Relaxed structures from a DFT study of Mn at the Σ5 (001) twist grain boundary in fcc Rh

They can include metastable forms and reference structures, such as a clean host or a free molecule. Learned potentials proposed many of the starting structures, and made any amorphous part.

A periodic cell (MnRh149, net moment 2.4 μB), relaxed in r2SCAN with the first 20 atoms held:
150
Lattice="6.0093 6.0093 0 -6.0093 6.0093 0 -1.7949 2.9904 29.013" pbc="T T T"
Rh 1.199 3.612 0.053
Rh 1.199 9.621 0.053
Rh -1.803 6.61 1.849
Rh 4.206 6.611 1.849
Rh 0.623 1.818 2.097
Rh -0.586 4.186 2.097
Rh -4.228 5.393 2.096
Rh 1.781 5.392 2.096
Rh 0.623 7.827 2.097
Rh -3.02 9.035 2.098
Rh 2.989 9.035 2.098
Rh -0.586 10.195 2.097
Rh -1.814 4.178 28.816
Rh -4.18 5.386 28.814
Rh -3.021 7.82 28.818
Rh 2.988 7.82 28.818
Rh -5.389 9.029 28.817
Rh 0.62 9.029 28.817
Rh -1.814 10.187 28.816
Rh -4.18 11.394 28.814
Rh -1.207 2.39 3.915
Rh -2.401 4.822 3.913
Rh 3.609 4.823 3.914
Rh -0.014 6.013 3.916
Rh -3.595 7.208 3.917
Rh 2.413 7.206 3.916
Rh -1.206 8.402 3.914
Rh -0.011 12.021 3.917
Rh 1.201 3.607 3.955
Rh 1.203 9.616 3.954
Rh 0.598 1.796 5.829
Rh -0.611 4.21 5.829
Rh -4.204 5.417 5.834
Rh 1.802 5.416 5.833
Rh -1.804 6.612 5.829
Rh 4.205 6.61 5.829
Rh 0.599 7.806 5.827
Rh -2.998 9.013 5.828
Rh 3.011 9.011 5.827
Rh -0.608 10.219 5.827
Rh -1.198 2.404 7.727
Rh 1.193 3.608 7.734
Rh -2.411 4.803 7.728
Rh -0.007 6.012 7.731
Rh -3.601 7.218 7.731
Rh 2.407 7.214 7.732
Rh -1.196 8.419 7.728
Rh 1.201 9.615 7.732
Rh -2.412 10.813 7.725
Rh -0.002 12.018 7.73
Rh -0.6 4.213 9.634
Rh -4.211 5.414 9.631
Rh 1.807 5.422 9.624
Rh -1.801 6.601 9.623
Rh 4.207 6.605 9.629
Rh -5.403 7.811 9.635
Rh 0.609 7.812 9.629
Rh -3.02 9.016 9.632
Rh 2.989 9.023 9.628
Rh -0.608 10.213 9.619
Rh -1.196 2.402 11.503
Rh 1.198 3.622 11.541
Rh -2.421 4.814 11.543
Rh 0.005 6.008 11.543
Rh -3.624 7.203 11.544
Rh 2.403 7.194 11.543
Rh -1.207 8.421 11.499
Rh 1.207 9.633 11.544
Rh -2.418 10.82 11.546
Rh 0.013 12.019 11.544
Rh -0.641 4.207 13.365
Rh -1.801 6.643 13.355
Rh 4.226 6.633 13.362
Rh 0.581 7.837 13.358
Mn -5.439 7.865 13.399
Rh -2.985 8.989 13.364
Rh 3.027 8.982 13.361
Rh -0.614 10.211 13.357
Rh -4.218 5.414 13.594
Rh 1.783 5.385 13.598
Rh -1.185 2.388 15.407
Rh -1.196 8.405 15.413
Rh -2.408 5.972 15.649
Rh -4.769 7.186 15.648
Rh 1.233 7.181 15.644
Rh 2.386 9.624 15.65
Rh 0.026 4.812 15.658
Rh -3.625 9.619 15.654
Rh 0.021 10.837 15.652
Rh -2.413 11.991 15.656
Rh -1.794 4.181 17.469
Rh -4.194 5.39 17.511
Rh 1.812 5.397 17.51
Rh -0.595 6.612 17.468
Rh -2.978 7.806 17.471
Rh 3.02 7.806 17.473
Rh -5.414 8.998 17.47
Rh 0.593 9.001 17.466
Rh -1.792 10.195 17.47
Rh -0.594 12.627 17.466
Rh -1.193 2.394 19.386
Rh -0.002 4.797 19.385
Rh -2.388 6.002 19.384
Rh -4.802 7.207 19.384
Rh 1.206 7.21 19.385
Rh -1.194 8.403 19.385
Rh -3.596 9.596 19.384
Rh 2.413 9.598 19.385
Rh -0.001 10.805 19.384
Rh -2.389 12.012 19.384
Rh -1.801 4.198 21.283
Rh -4.2 5.401 21.286
Rh 1.81 5.4 21.285
Rh -0.588 6.602 21.287
Rh -2.997 7.797 21.282
Rh 3.011 7.798 21.282
Rh -5.402 9.01 21.282
Rh 0.606 9.01 21.283
Rh -1.801 10.207 21.283
Rh -0.589 12.611 21.287
Rh 0.012 4.799 23.185
Rh -2.397 5.995 23.187
Rh -4.802 7.209 23.186
Rh 1.208 7.209 23.186
Rh -7.211 8.404 23.181
Rh -1.202 8.403 23.182
Rh -3.599 9.606 23.183
Rh 2.41 9.606 23.184
Rh 0.011 10.808 23.186
Rh -2.397 12.005 23.186
Rh -1.788 4.2 25.085
Rh -4.203 5.408 25.084
Rh -0.596 6.602 25.082
Rh -2.997 7.797 25.082
Rh 3.012 7.797 25.083
Rh -5.411 9.003 25.084
Rh 0.598 9.003 25.084
Rh -1.788 10.209 25.084
Rh -4.203 11.418 25.084
Rh -0.596 12.612 25.082
Rh 0.001 4.814 26.998
Rh -2.386 6.006 26.997
Rh -4.816 7.2 26.998
Rh 1.194 7.199 26.998
Rh -7.203 8.392 26.999
Rh -1.194 8.393 26.999
Rh -3.6 9.607 26.96
Rh 2.408 9.607 26.96
Rh 0.002 10.823 26.999
Rh -2.386 12.015 26.997

A periodic cell (MnRh149, net moment 3.1 μB), relaxed in r2SCAN with the first 20 atoms held:
150
Lattice="6.0093 6.0093 0 -6.0093 6.0093 0 -1.7949 2.9904 29.013" pbc="T T T"
Rh 1.199 3.612 0.053
Rh 1.199 9.621 0.053
Rh -1.803 6.61 1.849
Rh 4.206 6.611 1.849
Rh 0.623 1.818 2.097
Rh -0.586 4.186 2.097
Rh -4.228 5.393 2.096
Rh 1.781 5.392 2.096
Rh 0.623 7.827 2.097
Rh -3.02 9.035 2.098
Rh 2.989 9.035 2.098
Rh -0.586 10.195 2.097
Rh -1.814 4.178 28.816
Rh -4.18 5.386 28.814
Rh -3.021 7.82 28.818
Rh 2.988 7.82 28.818
Rh -5.389 9.029 28.817
Rh 0.62 9.029 28.817
Rh -1.814 10.187 28.816
Rh -4.18 11.394 28.814
Rh -1.206 2.391 3.912
Rh -2.401 4.82 3.915
Rh 3.609 4.823 3.916
Rh -0.013 6.011 3.917
Rh -3.594 7.206 3.915
Rh 2.413 7.207 3.917
Rh -1.206 8.401 3.911
Rh -0.012 12.023 3.916
Rh 1.204 3.606 3.954
Rh 1.202 9.616 3.953
Rh 0.601 1.796 5.827
Rh -0.608 4.208 5.827
Rh -4.204 5.416 5.83
Rh 1.805 5.416 5.833
Rh -1.802 6.609 5.827
Rh 4.207 6.61 5.828
Rh 0.599 7.805 5.827
Rh -2.996 9.012 5.827
Rh 3.011 9.011 5.827
Rh -0.609 10.219 5.826
Rh -1.196 2.404 7.723
Rh 1.196 3.606 7.733
Rh -2.411 4.801 7.727
Rh -0.002 6.01 7.73
Rh -3.598 7.217 7.728
Rh 2.409 7.219 7.73
Rh -1.196 8.414 7.724
Rh 1.194 9.617 7.731
Rh -2.41 10.813 7.729
Rh 0.001 12.021 7.728
Rh -0.599 4.218 9.63
Rh -4.207 5.411 9.624
Rh 1.802 5.411 9.63
Rh -1.813 6.609 9.619
Rh 4.202 6.602 9.625
Rh -5.407 7.804 9.625
Rh 0.61 7.81 9.63
Rh -3.015 9.019 9.63
Rh 3.002 9.025 9.625
Rh -0.593 10.219 9.624
Rh -1.204 2.405 11.504
Rh 1.203 3.625 11.544
Rh -2.413 4.808 11.539
Rh 0.018 6.011 11.542
Rh -3.604 7.2 11.539
Rh 2.402 7.193 11.542
Rh -1.203 8.414 11.505
Rh 1.2 9.628 11.542
Rh -2.42 10.82 11.541
Rh 0.01 12.023 11.54
Rh -0.638 4.193 13.367
Rh -1.768 6.612 13.359
Rh 4.24 6.628 13.367
Rh -5.409 7.852 13.36
Rh 0.584 7.851 13.368
Rh -2.987 8.979 13.365
Rh 3.006 8.978 13.357
Rh -0.639 10.218 13.359
Rh -4.206 5.409 13.597
Mn 1.802 5.408 13.607
Rh -1.198 2.395 15.41
Rh -1.198 8.404 15.412
Rh -4.784 7.185 15.65
Rh 0.022 4.817 15.661
Rh -2.415 5.982 15.654
Rh 1.225 7.184 15.656
Rh -3.621 9.624 15.658
Rh 2.389 9.622 15.653
Rh 0.021 10.825 15.656
Rh -2.416 11.991 15.659
Rh -1.802 4.184 17.478
Rh -4.202 5.399 17.509
Rh 1.808 5.399 17.511
Rh -0.598 6.615 17.471
Rh -2.987 7.802 17.479
Rh 3.023 7.806 17.471
Rh -5.417 9.002 17.472
Rh 0.593 9.006 17.48
Rh -1.797 10.192 17.471
Rh -0.593 12.624 17.477
Rh -1.196 2.394 19.39
Rh -0.006 4.798 19.387
Rh -2.393 6.006 19.386
Rh -4.808 7.207 19.388
Rh 1.205 7.21 19.389
Rh -1.196 8.404 19.39
Rh -3.6 9.597 19.388
Rh 2.413 9.6 19.386
Rh -0.003 10.804 19.386
Rh -2.39 12.012 19.387
Rh -1.803 4.199 21.286
Rh -4.202 5.401 21.29
Rh 1.808 5.401 21.288
Rh -0.591 6.603 21.289
Rh -3.001 7.798 21.285
Rh 3.01 7.798 21.285
Rh -5.405 9.01 21.285
Rh 0.606 9.01 21.285
Rh -1.803 10.207 21.285
Rh -0.592 12.61 21.29
Rh 0.01 4.8 23.187
Rh -2.399 5.996 23.188
Rh -4.804 7.209 23.188
Rh 1.206 7.209 23.188
Rh -7.213 8.405 23.185
Rh -1.204 8.405 23.185
Rh -3.602 9.606 23.185
Rh 2.409 9.606 23.185
Rh 0.01 10.808 23.188
Rh -2.398 12.004 23.188
Rh -1.79 4.2 25.085
Rh -4.204 5.408 25.086
Rh -0.597 6.602 25.084
Rh -2.998 7.797 25.084
Rh 3.011 7.797 25.084
Rh -5.412 9.004 25.086
Rh 0.597 9.003 25.086
Rh -1.79 10.21 25.086
Rh -4.204 11.418 25.085
Rh -0.598 12.612 25.083
Rh 0.001 4.813 26.999
Rh -2.387 6.006 26.998
Rh -4.816 7.2 26.998
Rh 1.193 7.2 26.999
Rh -7.203 8.392 27
Rh -1.194 8.392 26.999
Rh -3.601 9.607 26.961
Rh 2.408 9.607 26.961
Rh 0.001 10.823 26.999
Rh -2.387 12.015 26.998

A slab (MnRh149, net moment 1 μB), relaxed in r2SCAN with the first 20 atoms held:
150
Lattice="6.0093 6.0093 0 -6.0093 6.0093 0 0 0 39.71" pbc="T T F"
Rh 0.605 3.029 19.661
Rh -1.831 4.188 19.656
Rh 4.178 4.187 19.656
Rh -4.195 5.39 19.652
Rh 1.814 5.39 19.652
Rh -3.036 7.826 19.664
Rh 2.973 7.825 19.664
Rh 0.605 9.038 19.661
Rh -0.605 6.606 19.913
Rh 5.404 6.606 19.913
Rh -3.582 3.59 21.702
Rh 2.427 3.589 21.702
Rh -1.147 4.804 21.945
Rh -2.357 7.175 21.948
Rh 3.652 7.175 21.948
Rh -1.147 10.813 21.945
Rh 0.012 2.368 21.956
Rh -4.791 6.016 21.954
Rh 1.218 6.016 21.954
Rh 0.012 8.377 21.956
Rh 1.189 1.203 6.487
Rh -1.214 2.405 6.487
Rh 2.391 3.607 6.488
Rh -0.012 4.809 6.487
Rh -2.416 6.011 6.487
Rh 3.594 6.011 6.487
Rh 1.189 7.212 6.487
Rh -1.214 8.414 6.487
Rh 2.391 9.616 6.488
Rh -0.012 10.818 6.487
Rh 0.589 3.006 8.309
Rh -1.815 4.208 8.309
Rh 4.194 4.208 8.309
Rh -4.219 5.409 8.309
Rh 1.79 5.409 8.309
Rh -0.613 6.611 8.309
Rh 5.396 6.611 8.309
Rh -3.017 7.813 8.309
Rh 2.993 7.813 8.309
Rh 0.589 9.015 8.309
Rh 1.189 1.202 10.216
Rh -1.213 2.405 10.216
Rh 2.392 3.607 10.214
Rh -0.013 4.808 10.216
Rh -2.415 6.011 10.216
Rh 3.594 6.011 10.216
Rh 1.189 7.211 10.216
Rh -1.213 8.414 10.216
Rh 2.392 9.616 10.214
Rh -0.013 10.818 10.216
Rh 0.589 3.005 12.124
Rh -1.814 4.207 12.124
Rh 4.195 4.207 12.124
Rh -4.218 5.41 12.124
Rh 1.791 5.41 12.124
Rh -0.613 6.611 12.129
Rh 5.397 6.611 12.129
Rh -3.016 7.812 12.124
Rh 2.993 7.812 12.124
Rh 0.588 9.015 12.124
Rh 1.191 1.208 14.023
Rh -1.219 2.404 14.024
Rh 2.392 3.606 14.02
Rh -0.006 4.808 14.024
Rh -2.415 6.003 14.024
Rh 3.594 6.003 14.024
Rh 1.191 7.218 14.023
Rh -1.219 8.413 14.024
Rh 2.392 9.615 14.02
Rh -0.005 10.818 14.024
Rh 0.582 3.002 15.922
Rh -1.806 4.208 15.921
Rh 4.203 4.208 15.921
Rh -4.219 5.417 15.923
Rh 1.79 5.417 15.923
Rh -0.612 6.611 15.921
Rh 5.397 6.611 15.921
Rh -3.014 7.805 15.923
Rh 2.996 7.805 15.923
Rh 0.582 9.011 15.922
Rh 1.179 1.198 17.841
Rh -1.208 2.391 17.84
Rh 2.392 3.604 17.8
Rh -0.015 4.82 17.837
Rh -2.401 6.014 17.839
Rh 3.609 6.013 17.838
Rh 1.179 7.207 17.841
Rh -1.208 8.401 17.84
Rh 2.392 9.613 17.8
Rh -0.015 10.829 17.837
Rh -0.57 0.582 23.809
Rh -1.783 2.992 23.771
Rh 0.645 4.186 23.772
Rh -2.976 5.379 23.771
Rh 3.033 5.381 23.77
Rh -0.57 6.591 23.809
Rh -4.171 7.807 23.774
Rh 1.838 7.809 23.774
Rh -1.785 9.001 23.772
Rh 0.643 10.195 23.772
Rh 0.036 2.393 25.687
Rh -3.574 3.589 25.683
Rh 2.436 3.589 25.684
Rh -1.172 4.783 25.687
Rh -4.77 5.986 25.687
Rh 1.241 5.99 25.687
Rh -2.379 7.195 25.687
Rh 3.632 7.199 25.687
Rh 0.031 8.403 25.687
Rh -1.176 10.794 25.686
Rh -0.569 0.584 27.585
Rh -1.775 2.977 27.578
Rh 0.633 4.196 27.582
Rh -2.967 5.391 27.583
Rh 3.046 5.388 27.578
Rh -0.569 6.593 27.591
Rh -4.186 7.799 27.578
Rh 1.827 7.795 27.582
Rh -1.772 8.99 27.582
Rh 0.636 10.209 27.578
Rh 0.035 2.387 29.492
Rh -3.574 3.588 29.489
Rh 2.435 3.588 29.49
Rh -1.169 4.793 29.494
Rh -4.775 5.988 29.492
Rh 1.232 5.994 29.495
Rh -2.37 7.193 29.495
Rh 3.636 7.198 29.492
Rh 0.03 8.393 29.494
Rh -1.175 10.799 29.492
Rh -0.569 0.584 31.397
Rh -1.759 3 31.399
Rh 0.629 4.193 31.392
Rh -2.97 5.394 31.393
Rh 3.024 5.403 31.399
Mn -0.569 6.593 31.399
Rh -4.163 7.783 31.399
Rh 1.831 7.792 31.394
Rh -1.768 8.993 31.392
Rh 0.62 10.186 31.398
Rh 0.043 2.389 33.217
Rh -3.574 3.588 33.216
Rh 2.435 3.588 33.215
Rh -1.16 4.813 33.211
Rh -4.775 5.98 33.217
Rh 1.21 6.002 33.212
Rh -2.349 7.184 33.212
Rh 3.636 7.206 33.217
Rh 0.021 8.373 33.211
Rh -1.182 10.797 33.217

A slab (MnRh149, net moment 2.1 μB), relaxed in r2SCAN with the first 20 atoms held:
150
Lattice="6.0093 6.0093 0 -6.0093 6.0093 0 0 0 39.71" pbc="T T F"
Rh 0.605 3.029 19.661
Rh -1.831 4.188 19.656
Rh 4.178 4.187 19.656
Rh -4.195 5.39 19.652
Rh 1.814 5.39 19.652
Rh -3.036 7.826 19.664
Rh 2.973 7.825 19.664
Rh 0.605 9.038 19.661
Rh -0.605 6.606 19.913
Rh 5.404 6.606 19.913
Rh -3.582 3.59 21.702
Rh 2.427 3.589 21.702
Rh -1.147 4.804 21.945
Rh -2.357 7.175 21.948
Rh 3.652 7.175 21.948
Rh -1.147 10.813 21.945
Rh 0.012 2.368 21.956
Rh -4.791 6.016 21.954
Rh 1.218 6.016 21.954
Rh 0.012 8.377 21.956
Mn -1.214 8.415 6.336
Rh 1.201 1.221 6.495
Rh -1.214 2.405 6.505
Rh 2.37 3.62 6.486
Rh -0.027 4.818 6.496
Rh -2.428 5.985 6.483
Rh 3.61 6.001 6.496
Rh 1.212 7.199 6.486
Rh 2.381 9.598 6.495
Rh 0.001 10.845 6.483
Rh 0.594 3.011 8.319
Rh -1.822 4.212 8.318
Rh -4.218 5.41 8.316
Rh 1.791 5.409 8.318
Rh -0.621 6.623 8.298
Rh 5.404 6.608 8.319
Rh -3.003 7.819 8.297
Rh 2.989 7.808 8.319
Rh 0.576 9.009 8.297
Rh -1.806 10.206 8.297
Rh 1.184 1.195 10.225
Rh -1.213 2.405 10.215
Rh -3.611 3.613 10.223
Rh 2.398 3.604 10.214
Rh -0.007 4.802 10.225
Rh -2.412 6.017 10.216
Rh 3.589 6.018 10.224
Rh 1.184 7.213 10.216
Rh -1.213 8.414 10.205
Rh -0.015 10.812 10.216
Rh 0.587 3.011 12.122
Rh -1.819 4.205 12.122
Rh 4.197 4.208 12.123
Rh -4.218 5.41 12.127
Rh 1.791 5.41 12.126
Rh -0.614 6.61 12.127
Rh 5.403 6.613 12.126
Rh -3.017 7.814 12.122
Rh 2.996 7.806 12.121
Rh 0.59 9.012 12.123
Rh 1.191 1.21 14.023
Rh -1.219 2.404 14.025
Rh 2.392 3.607 14.02
Rh -0.008 4.809 14.024
Rh -2.416 6.003 14.023
Rh 3.597 6.003 14.024
Rh 1.191 7.216 14.023
Rh -1.218 8.413 14.024
Rh 2.392 9.613 14.021
Rh -0.004 10.818 14.024
Rh 0.581 3.003 15.923
Rh -1.807 4.207 15.922
Rh 4.205 4.209 15.921
Rh -4.219 5.416 15.926
Rh 1.79 5.417 15.926
Rh -0.613 6.61 15.921
Rh 5.398 6.612 15.922
Rh -3.014 7.805 15.922
Rh 2.997 7.803 15.924
Rh 0.582 9.01 15.922
Rh 1.18 1.198 17.84
Rh -1.208 2.391 17.84
Rh 2.393 3.603 17.8
Rh -0.015 4.82 17.837
Rh -2.4 6.014 17.839
Rh 3.61 6.013 17.838
Rh 1.179 7.208 17.841
Rh -1.208 8.4 17.839
Rh 2.392 9.612 17.799
Rh -0.014 10.828 17.837
Rh -0.57 0.582 23.81
Rh -1.785 2.992 23.771
Rh 0.644 4.186 23.772
Rh -2.976 5.379 23.771
Rh 3.033 5.38 23.77
Rh -0.57 6.591 23.81
Rh -4.171 7.808 23.774
Rh 1.838 7.808 23.774
Rh -1.785 9.001 23.771
Rh 0.644 10.195 23.771
Rh 0.032 2.395 25.685
Rh -3.574 3.589 25.686
Rh 2.436 3.589 25.686
Rh -1.173 4.783 25.685
Rh -4.769 5.99 25.685
Rh 1.241 5.99 25.685
Rh -2.379 7.196 25.685
Rh 3.63 7.196 25.685
Rh 0.032 8.404 25.685
Rh -1.173 10.792 25.685
Rh -0.569 0.584 27.584
Rh -1.772 2.982 27.581
Rh 0.632 4.195 27.581
Rh -2.968 5.391 27.581
Rh 3.041 5.391 27.581
Rh -0.569 6.593 27.584
Rh -4.181 7.795 27.581
Rh 1.828 7.795 27.581
Rh -1.772 8.991 27.581
Rh 0.632 10.205 27.581
Rh 0.031 2.387 29.493
Rh -3.574 3.588 29.489
Rh 2.435 3.588 29.489
Rh -1.171 4.79 29.493
Rh -4.775 5.992 29.493
Rh 1.234 5.992 29.493
Rh -2.373 7.194 29.493
Rh 3.636 7.194 29.493
Rh 0.031 8.396 29.493
Rh -1.171 10.799 29.493
Rh -0.57 0.584 31.399
Rh -1.771 2.989 31.397
Rh 0.632 4.188 31.396
Rh -2.975 5.391 31.397
Rh 3.035 5.391 31.397
Rh -0.57 6.593 31.399
Rh -4.174 7.795 31.397
Rh 1.835 7.795 31.397
Rh -1.771 8.998 31.397
Rh 0.632 10.197 31.396
Rh 0.031 2.387 33.219
Rh -3.574 3.588 33.219
Rh 2.435 3.589 33.219
Rh -1.171 4.79 33.219
Rh -4.777 5.992 33.219
Rh 1.233 5.992 33.219
Rh -2.372 7.194 33.219
Rh 3.637 7.194 33.219
Rh 0.031 8.396 33.219
Rh -1.171 10.8 33.219

A slab (MnRh150, net moment 3.7 μB), relaxed in r2SCAN with the first 20 atoms held:
151
Lattice="6.0093 6.0093 0 -6.0093 6.0093 0 0 0 39.71" pbc="T T F"
Rh 0.605 3.029 19.661
Rh -1.831 4.188 19.656
Rh 4.178 4.187 19.656
Rh -4.195 5.39 19.652
Rh 1.814 5.39 19.652
Rh -3.036 7.826 19.664
Rh 2.973 7.825 19.664
Rh 0.605 9.038 19.661
Rh -0.605 6.606 19.913
Rh 5.404 6.606 19.913
Rh -3.582 3.59 21.702
Rh 2.427 3.589 21.702
Rh -1.147 4.804 21.945
Rh -2.357 7.175 21.948
Rh 3.652 7.175 21.948
Rh -1.147 10.813 21.945
Rh 0.012 2.368 21.956
Rh -4.791 6.016 21.954
Rh 1.218 6.016 21.954
Rh 0.012 8.377 21.956
Rh 1.19 1.202 6.488
Rh -1.213 2.404 6.488
Rh 2.393 3.606 6.488
Rh -0.011 4.808 6.488
Rh -2.414 6.01 6.488
Rh 3.595 6.01 6.488
Rh 1.19 7.211 6.488
Rh -1.213 8.413 6.488
Rh 2.393 9.615 6.488
Rh -0.011 10.817 6.488
Rh 0.59 3.005 8.309
Rh -1.814 4.207 8.309
Rh 4.195 4.207 8.309
Rh -4.218 5.408 8.31
Rh 1.792 5.408 8.31
Rh -0.612 6.61 8.309
Rh 5.397 6.61 8.309
Rh -3.016 7.812 8.31
Rh 2.994 7.812 8.31
Rh 0.59 9.014 8.309
Rh 1.19 1.201 10.217
Rh -1.212 2.404 10.217
Rh 2.393 3.606 10.215
Rh -0.012 4.807 10.217
Rh -2.414 6.011 10.217
Rh 3.595 6.011 10.217
Rh 1.19 7.21 10.217
Rh -1.212 8.413 10.217
Rh 2.393 9.615 10.215
Rh -0.012 10.817 10.217
Rh 0.589 3.005 12.125
Rh -1.813 4.206 12.125
Rh 4.196 4.207 12.125
Rh -4.218 5.409 12.125
Rh 1.792 5.409 12.125
Rh -0.612 6.61 12.129
Rh 5.397 6.61 12.129
Rh -3.015 7.811 12.125
Rh 2.994 7.811 12.125
Rh 0.589 9.014 12.125
Rh 1.191 1.208 14.024
Rh -1.218 2.403 14.024
Rh 2.393 3.606 14.021
Rh -0.005 4.808 14.024
Rh -2.415 6.003 14.024
Rh 3.595 6.003 14.024
Rh 1.191 7.217 14.023
Rh -1.218 8.413 14.024
Rh 2.393 9.615 14.021
Rh -0.005 10.817 14.024
Rh 0.582 3.002 15.923
Rh -1.806 4.208 15.922
Rh 4.204 4.208 15.921
Rh -4.219 5.416 15.924
Rh 1.79 5.416 15.923
Rh -0.612 6.611 15.921
Rh 5.397 6.611 15.922
Rh -3.013 7.804 15.923
Rh 2.996 7.804 15.923
Rh 0.582 9.011 15.922
Rh 1.179 1.198 17.841
Rh -1.208 2.391 17.84
Rh 2.392 3.604 17.8
Rh -0.015 4.82 17.837
Rh -2.4 6.014 17.839
Rh 3.609 6.013 17.839
Rh 1.179 7.207 17.841
Rh -1.208 8.401 17.84
Rh 2.392 9.613 17.8
Rh -0.014 10.829 17.837
Rh -0.568 0.582 23.81
Rh -1.784 2.99 23.771
Rh 0.644 4.186 23.772
Rh -2.977 5.378 23.77
Rh 3.033 5.38 23.77
Rh -0.571 6.592 23.809
Rh -4.17 7.808 23.773
Rh 1.837 7.809 23.773
Rh -1.784 9.002 23.771
Rh 0.644 10.195 23.772
Rh 0.032 2.395 25.685
Rh -3.573 3.588 25.685
Rh 2.435 3.589 25.686
Rh -1.172 4.783 25.685
Rh -4.767 5.991 25.684
Rh 1.241 5.989 25.685
Rh -2.379 7.196 25.687
Rh 3.63 7.196 25.686
Rh 0.031 8.403 25.684
Rh -1.174 10.793 25.684
Rh -0.568 0.585 27.585
Rh -1.77 2.98 27.582
Rh 0.632 4.196 27.584
Rh -2.967 5.39 27.582
Rh 3.04 5.393 27.582
Rh -0.571 6.592 27.586
Rh -4.18 7.797 27.582
Rh 1.827 7.794 27.581
Rh -1.773 8.992 27.582
Rh 0.633 10.205 27.579
Rh 0.031 2.391 29.501
Rh -3.571 3.597 29.479
Rh 2.432 3.588 29.496
Rh -1.167 4.79 29.501
Rh -4.783 5.995 29.484
Rh 1.235 5.989 29.501
Rh -2.374 7.194 29.49
Rh 3.636 7.194 29.49
Rh 0.04 8.393 29.483
Rh -1.174 10.791 29.483
Rh -0.574 0.574 31.391
Rh -1.776 2.986 31.402
Rh 0.632 4.188 31.419
Rh -2.985 5.395 31.39
Rh 3.04 5.394 31.402
Rh -0.573 6.598 31.404
Rh -4.17 7.791 31.402
Rh 1.839 7.805 31.39
Rh -1.761 8.995 31.389
Rh 0.632 10.198 31.395
Rh 0.024 2.366 33.238
Rh -3.58 3.588 33.22
Rh 2.457 3.582 33.24
Rh -1.193 4.797 33.239
Rh -4.777 5.986 33.219
Rh 1.239 6.013 33.238
Rh -2.372 7.195 33.223
Rh 3.637 7.194 33.223
Rh 0.031 8.402 33.219
Rh -1.165 10.8 33.219
Mn 0.632 4.19 34.934
